Relaxed structures from a DFT study of SiMe3F adsorbed on α-cristobalite SiO2(101) with 4.9 single silanols per nm²

They can include metastable forms and reference structures, such as a clean host or a free molecule. Learned potentials proposed many of the starting structures, and made any amorphous part.

A slab (C3FH25O64Si33), relaxed in r2SCAN+rVV10 with the first 40 atoms held:
126
Lattice="12.8567 0 0 -2.0524 12.6918 0 0 0 29" pbc="T T F"
H 7.08 2.814 5
H 3.353 5.987 5
H -0.375 9.16 5
H 8.755 12.333 5
H 1.73 0.184 5.474
H 10.859 3.357 5.474
H 7.132 6.53 5.474
H 3.405 9.703 5.474
O 5.86 1.102 6.332
O 2.133 4.275 6.332
O 11.262 7.448 6.332
O 7.535 10.621 6.332
Si 6.589 2.542 6.355
Si 2.862 5.715 6.355
Si -0.866 8.888 6.355
Si 8.264 12.061 6.355
Si 2.254 0.294 6.843
O 9.267 0.518 6.773
Si 11.383 3.467 6.843
O 5.539 3.691 6.773
Si 7.656 6.64 6.843
O 1.812 6.864 6.773
Si 3.929 9.813 6.843
O 10.941 10.037 6.773
O 0 2.816 6.898
O 9.129 5.989 6.898
O 5.402 9.162 6.898
O 1.675 12.335 6.898
Si 5.232 0.017 7.345
O 2.383 1.84 7.29
Si 1.505 3.19 7.345
O 11.512 5.013 7.29
Si 10.634 6.363 7.345
O 7.785 8.186 7.29
Si 6.907 9.536 7.345
O 4.058 11.358 7.29
O 7.806 2.577 7.414
O 4.078 5.75 7.414
O 0.351 8.923 7.414
O 9.48 12.096 7.414
Si 9.108 1.719 7.851
O 10.408 2.677 7.864
Si 5.378 4.893 7.853
O 6.681 5.847 7.864
Si 1.65 8.065 7.854
O 2.953 9.02 7.863
Si 10.777 11.237 7.851
O -0.775 12.19 7.865
O 5.234 0.635 8.84
O 1.526 3.841 8.817
O 10.657 7.004 8.824
O 6.939 10.181 8.819
O 10.551 10.66 9.341
O 8.929 1.148 9.352
O 5.195 4.33 9.359
O 1.461 7.492 9.354
O 0.102 2.155 10.235
O 9.202 5.339 10.239
O 5.462 8.519 10.214
Si 4.594 0.412 10.306
Si 0.858 3.587 10.257
Si 9.984 6.758 10.263
Si 6.255 9.932 10.251
O 1.745 11.696 10.324
O -0.178 4.781 10.59
O 8.962 7.961 10.595
O 5.237 11.14 10.576
O 3.602 1.639 10.656
Si 9.409 1.358 10.885
Si 5.668 4.553 10.893
Si 1.926 7.701 10.894
Si 11.049 10.851 10.871
O 10.884 0.762 11.138
O 3.403 7.098 11.139
O -0.346 10.206 11.056
O 7.135 3.939 11.155
O 9.507 2.923 11.272
O 5.787 6.119 11.268
O 2.035 9.261 11.285
O -1.667 12.414 11.252
O 5.772 0.418 11.42
Si 12.438 1.114 11.374
O 2.024 3.635 11.373
Si 8.686 4.306 11.384
O 11.142 6.776 11.393
Si 4.946 7.493 11.365
O 7.406 9.944 11.387
Si 1.173 10.625 11.407
Si -0.396 5.904 11.74
Si 8.728 9.083 11.743
Si 5.048 12.243 11.749
O 8.362 0.562 11.824
Si 3.34 2.786 11.773
O 0.879 6.893 11.83
O 9.997 10.079 11.833
O 4.618 3.78 11.852
O -0.176 1.797 12.834
O 8.924 4.994 12.845
O 5.171 8.208 12.816
O 1.211 11.239 12.9
H 0.733 1.754 13.166
O 2.95 2.15 13.212
H 9.837 4.965 13.165
O -0.75 5.175 13.155
H 6.079 8.181 13.152
O 8.373 8.354 13.157
H 4.937 10.543 13.195
O 4.833 11.502 13.178
H -0.367 4.305 13.311
H 8.738 7.475 13.306
H 2.031 11.556 13.294
H 3.521 1.477 13.612
H 6.298 2.885 13.764
H 7.579 1.679 13.943
F 4.708 0.476 14.481
C 6.856 2.287 14.489
H 7.418 2.981 15.12
Si 5.716 1.257 15.521
H 5.125 12.006 15.825
H 4.043 3.018 15.94
C 4.53 12.633 16.49
C 4.59 2.304 16.559
H 3.82 11.997 17.022
H 3.861 1.693 17.095
H 7.252 0.385 17.23
H 5.158 2.872 17.299

A slab (C3FH25O64Si33), relaxed in r2SCAN+rVV10 with the first 40 atoms held:
126
Lattice="12.8567 0 0 -2.0524 12.6918 0 0 0 29" pbc="T T F"
H 7.08 2.814 5
H 3.353 5.987 5
H -0.375 9.16 5
H 8.755 12.333 5
H 1.73 0.184 5.474
H 10.859 3.357 5.474
H 7.132 6.53 5.474
H 3.405 9.703 5.474
O 5.86 1.102 6.332
O 2.133 4.275 6.332
O 11.262 7.448 6.332
O 7.535 10.621 6.332
Si 6.589 2.542 6.355
Si 2.862 5.715 6.355
Si -0.866 8.888 6.355
Si 8.264 12.061 6.355
Si 2.254 0.294 6.843
O 9.267 0.518 6.773
Si 11.383 3.467 6.843
O 5.539 3.691 6.773
Si 7.656 6.64 6.843
O 1.812 6.864 6.773
Si 3.929 9.813 6.843
O 10.941 10.037 6.773
O 0 2.816 6.898
O 9.129 5.989 6.898
O 5.402 9.162 6.898
O 1.675 12.335 6.898
Si 5.232 0.017 7.345
O 2.383 1.84 7.29
Si 1.505 3.19 7.345
O 11.512 5.013 7.29
Si 10.634 6.363 7.345
O 7.785 8.186 7.29
Si 6.907 9.536 7.345
O 4.058 11.358 7.29
O 7.806 2.577 7.414
O 4.078 5.75 7.414
O 0.351 8.923 7.414
O 9.48 12.096 7.414
Si 9.106 1.72 7.854
O 10.408 2.674 7.864
Si 5.377 4.892 7.855
O 6.68 5.847 7.863
Si 1.647 8.064 7.851
O 2.953 9.017 7.865
Si 10.782 11.239 7.851
O -0.775 12.196 7.864
O 5.253 0.669 8.816
O 1.528 3.83 8.824
O 10.665 7.009 8.819
O 6.908 10.154 8.84
O 1.421 7.487 9.342
O 8.922 1.156 9.359
O 5.188 4.32 9.354
O 10.604 10.668 9.352
O 0.073 2.164 10.239
O 9.192 5.342 10.214
O 1.779 11.671 10.233
Si 4.585 0.413 10.256
Si 0.855 3.584 10.263
Si 9.982 6.757 10.252
O 5.474 8.52 10.323
Si 6.269 9.929 10.305
O 3.547 1.605 10.59
O -0.168 4.787 10.596
O 8.962 7.963 10.579
O 5.274 11.154 10.657
Si 9.395 1.377 10.893
Si 5.653 4.526 10.894
Si 1.919 7.677 10.871
Si 11.084 10.876 10.885
O 7.131 3.925 11.138
O 3.382 7.032 11.055
O -0.297 10.281 11.137
O 10.863 0.764 11.154
O 9.513 2.943 11.271
O 5.762 6.086 11.287
O 2.061 9.24 11.254
O -1.674 12.44 11.273
O 5.752 0.463 11.372
Si 12.413 1.131 11.384
O 2.013 3.602 11.393
Si 8.674 4.318 11.366
O 11.134 6.77 11.386
Si 4.9 7.45 11.406
O 7.447 9.937 11.419
Si 1.257 10.633 11.373
Si 3.331 2.729 11.74
Si -0.401 5.909 11.743
O 4.607 3.716 11.83
O 0.868 6.905 11.833
Si 8.774 9.069 11.75
O 10.037 10.078 11.823
Si 5.014 12.302 11.772
O 8.346 0.602 11.852
O -0.207 1.82 12.845
O 8.899 5.034 12.817
O 1.5 11.318 12.832
O 4.939 8.067 12.899
H 0.706 1.789 13.166
O 2.978 1.999 13.154
H 9.806 5.006 13.152
O -0.757 5.182 13.158
H 8.674 7.375 13.204
O 8.56 8.333 13.181
H 2.41 11.277 13.163
O 4.619 11.666 13.21
H 3.356 1.126 13.307
H -0.389 4.304 13.309
H 5.76 8.384 13.29
H 5.189 10.992 13.61
H 8.002 12.4 13.748
H 9.282 11.199 13.957
F 6.398 10.002 14.458
C 8.55 11.81 14.486
H 9.099 12.51 15.12
Si 7.396 10.784 15.507
H 8.864 8.85 15.835
H 5.725 12.553 15.902
C 8.249 9.469 16.489
C 6.259 11.835 16.529
H 7.53 8.825 17
H 5.519 11.227 17.053
H 8.897 9.912 17.248
H 6.819 12.399 17.279

A slab (C3FH25O64Si33), relaxed in r2SCAN+rVV10 with the first 40 atoms held:
126
Lattice="12.8567 0 0 -2.0524 12.6918 0 0 0 29" pbc="T T F"
H 7.08 2.814 5
H 3.353 5.987 5
H -0.375 9.16 5
H 8.755 12.333 5
H 1.73 0.184 5.474
H 10.859 3.357 5.474
H 7.132 6.53 5.474
H 3.405 9.703 5.474
O 5.86 1.102 6.332
O 2.133 4.275 6.332
O 11.262 7.448 6.332
O 7.535 10.621 6.332
Si 6.589 2.542 6.355
Si 2.862 5.715 6.355
Si -0.866 8.888 6.355
Si 8.264 12.061 6.355
Si 2.254 0.294 6.843
O 9.267 0.518 6.773
Si 11.383 3.467 6.843
O 5.539 3.691 6.773
Si 7.656 6.64 6.843
O 1.812 6.864 6.773
Si 3.929 9.813 6.843
O 10.941 10.037 6.773
O 0 2.816 6.898
O 9.129 5.989 6.898
O 5.402 9.162 6.898
O 1.675 12.335 6.898
Si 5.232 0.017 7.345
O 2.383 1.84 7.29
Si 1.505 3.19 7.345
O 11.512 5.013 7.29
Si 10.634 6.363 7.345
O 7.785 8.186 7.29
Si 6.907 9.536 7.345
O 4.058 11.358 7.29
O 7.806 2.577 7.414
O 4.078 5.75 7.414
O 0.351 8.923 7.414
O 9.48 12.096 7.414
Si 9.101 1.718 7.85
O 10.409 2.668 7.866
Si 5.38 4.893 7.851
O 6.681 5.849 7.862
Si 1.65 8.064 7.855
O 2.953 9.019 7.864
Si 10.779 11.241 7.854
O -0.773 12.191 7.865
O 5.244 0.649 8.829
O 1.536 3.799 8.838
O 10.67 7.001 8.824
O 6.941 10.174 8.825
O 8.86 1.149 9.342
O 5.202 4.327 9.352
O 1.455 7.496 9.356
O 10.575 10.697 9.363
O 9.254 5.279 10.211
O 5.46 8.499 10.203
Si 4.587 0.401 10.279
O 0.087 2.131 10.269
Si 0.889 3.542 10.291
Si 10.008 6.713 10.259
Si 6.26 9.906 10.256
O 1.75 11.672 10.257
O 3.575 1.605 10.632
O -0.132 4.755 10.611
O 8.958 7.893 10.599
O 5.249 11.111 10.602
Si 9.368 1.319 10.868
Si 5.68 4.541 10.885
Si 1.925 7.692 10.895
Si 11.037 10.863 10.906
O 10.837 0.673 11.018
O 7.154 3.931 11.128
O 3.403 7.09 11.127
O -0.341 10.263 11.126
O 9.508 2.873 11.287
O 5.797 6.108 11.266
O 2.029 9.255 11.29
O 5.759 0.404 11.392
Si 12.351 1.112 11.38
O 2.041 3.556 11.421
Si 8.707 4.272 11.366
O 11.162 6.741 11.391
Si 4.947 7.475 11.357
O 7.414 9.885 11.391
Si 1.204 10.639 11.386
O -1.735 12.407 11.385
Si 8.735 9.018 11.74
O 8.343 0.53 11.84
Si 3.391 2.733 11.792
O 4.628 3.773 11.829
Si -0.373 5.877 11.754
O 0.886 6.889 11.84
O 9.999 10.022 11.823
Si 5.017 12.226 11.755
O 12.486 1.903 12.788
O 8.944 4.991 12.814
O 5.168 8.193 12.809
O 1.365 11.325 12.855
H 9.85 4.946 13.152
O -0.72 5.148 13.168
H 8.696 7.364 13.243
H 6.062 8.121 13.169
O 8.421 8.287 13.165
H 2.264 11.397 13.2
O 4.69 11.492 13.17
H 2.956 1.156 13.311
O 3.293 2.055 13.254
H -0.36 4.261 13.295
H 4.965 10.571 13.257
H 8.504 11.771 13.274
H 12.451 1.419 13.629
H -1.278 10.811 13.987
C 8.273 11.612 14.329
H 7.829 10.617 14.419
H 7.515 12.343 14.618
H 10.754 9.537 14.877
C 11.134 10.559 14.951
F 12.434 0.547 15.142
Si 9.778 11.737 15.403
H -0.925 10.572 15.696
C 9.351 11.664 17.205
H 8.957 10.679 17.466
H 8.592 12.404 17.465
H 10.23 11.844 17.828

A slab (C3FH25O64Si33), relaxed in r2SCAN+rVV10 with the first 40 atoms held:
126
Lattice="12.8567 0 0 -2.0524 12.6918 0 0 0 29" pbc="T T F"
H 7.08 2.814 5
H 3.353 5.987 5
H -0.375 9.16 5
H 8.755 12.333 5
H 1.73 0.184 5.474
H 10.859 3.357 5.474
H 7.132 6.53 5.474
H 3.405 9.703 5.474
O 5.86 1.102 6.332
O 2.133 4.275 6.332
O 11.262 7.448 6.332
O 7.535 10.621 6.332
Si 6.589 2.542 6.355
Si 2.862 5.715 6.355
Si -0.866 8.888 6.355
Si 8.264 12.061 6.355
Si 2.254 0.294 6.843
O 9.267 0.518 6.773
Si 11.383 3.467 6.843
O 5.539 3.691 6.773
Si 7.656 6.64 6.843
O 1.812 6.864 6.773
Si 3.929 9.813 6.843
O 10.941 10.037 6.773
O 0 2.816 6.898
O 9.129 5.989 6.898
O 5.402 9.162 6.898
O 1.675 12.335 6.898
Si 5.232 0.017 7.345
O 2.383 1.84 7.29
Si 1.505 3.19 7.345
O 11.512 5.013 7.29
Si 10.634 6.363 7.345
O 7.785 8.186 7.29
Si 6.907 9.536 7.345
O 4.058 11.358 7.29
O 7.806 2.577 7.414
O 4.078 5.75 7.414
O 0.351 8.923 7.414
O 9.48 12.096 7.414
Si 9.106 1.721 7.851
O 10.409 2.674 7.865
Si 5.373 4.892 7.851
O 6.68 5.842 7.865
Si 1.652 8.066 7.852
O 2.954 9.022 7.862
Si 10.779 11.237 7.854
O -0.775 12.192 7.864
O 5.269 0.655 8.825
O 1.51 3.825 8.828
O 10.67 6.982 8.833
O 6.935 10.172 8.826
O 5.132 4.322 9.342
O 8.911 1.164 9.356
O 1.476 7.5 9.353
O 10.583 10.662 9.352
O 9.19 5.323 10.234
O 5.512 8.469 10.23
O 1.745 11.673 10.211
Si 4.59 0.394 10.258
O 0.08 2.156 10.264
Si 0.86 3.579 10.282
Si 10.009 6.724 10.279
Si 6.276 9.896 10.267
O 3.573 1.596 10.597
O -0.157 4.778 10.642
O 8.996 7.941 10.602
O 5.24 11.087 10.612
Si 9.379 1.353 10.893
Si 5.642 4.494 10.868
Si 1.948 7.711 10.889
Si 11.06 10.863 10.889
O 7.114 3.856 11.015
O 10.85 0.744 11.136
O 3.42 7.099 11.137
O -0.319 10.259 11.12
O 9.472 2.906 11.334
O 5.78 6.051 11.28
O 2.071 9.278 11.27
O -1.688 12.425 11.274
O 5.744 0.389 11.394
Si 12.399 1.118 11.391
O 2.039 3.588 11.388
Si 8.632 4.289 11.351
O 11.152 6.718 11.419
Si 4.973 7.446 11.376
O 7.436 9.923 11.395
Si 1.223 10.647 11.359
Si 5.015 12.22 11.746
O 8.332 0.535 11.822
Si 3.344 2.712 11.752
O 4.622 3.701 11.842
Si -0.349 5.907 11.798
O 0.888 6.947 11.829
Si 8.758 9.058 11.751
O 10.02 10.066 11.84
O 8.774 5.041 12.786
O 5.212 8.147 12.83
O 1.433 11.364 12.813
O -0.284 1.781 12.865
H 3.27 1.048 13.245
H 0.621 1.912 13.176
O 3.01 1.973 13.163
H 6.12 8.103 13.162
O 8.414 8.322 13.163
H 2.326 11.302 13.178
O 4.703 11.512 13.181
O -0.448 5.255 13.271
H 8.774 7.434 13.285
H 5.015 10.606 13.295
H 11.946 4.421 13.395
H 9.206 4.537 13.491
H 7.463 2.232 13.59
H 10.008 0.35 13.801
F 10.107 3.371 14.49
C 7.526 2.334 14.676
C 10.071 0.576 14.866
H 7.078 3.291 14.952
H 11.125 0.572 15.149
H 6.911 1.541 15.11
Si 9.275 2.193 15.279
H 7.518 12.46 15.405
C 9.429 2.61 17.079
H 9.019 3.598 17.294
H 10.473 2.6 17.397
H 8.888 1.885 17.692
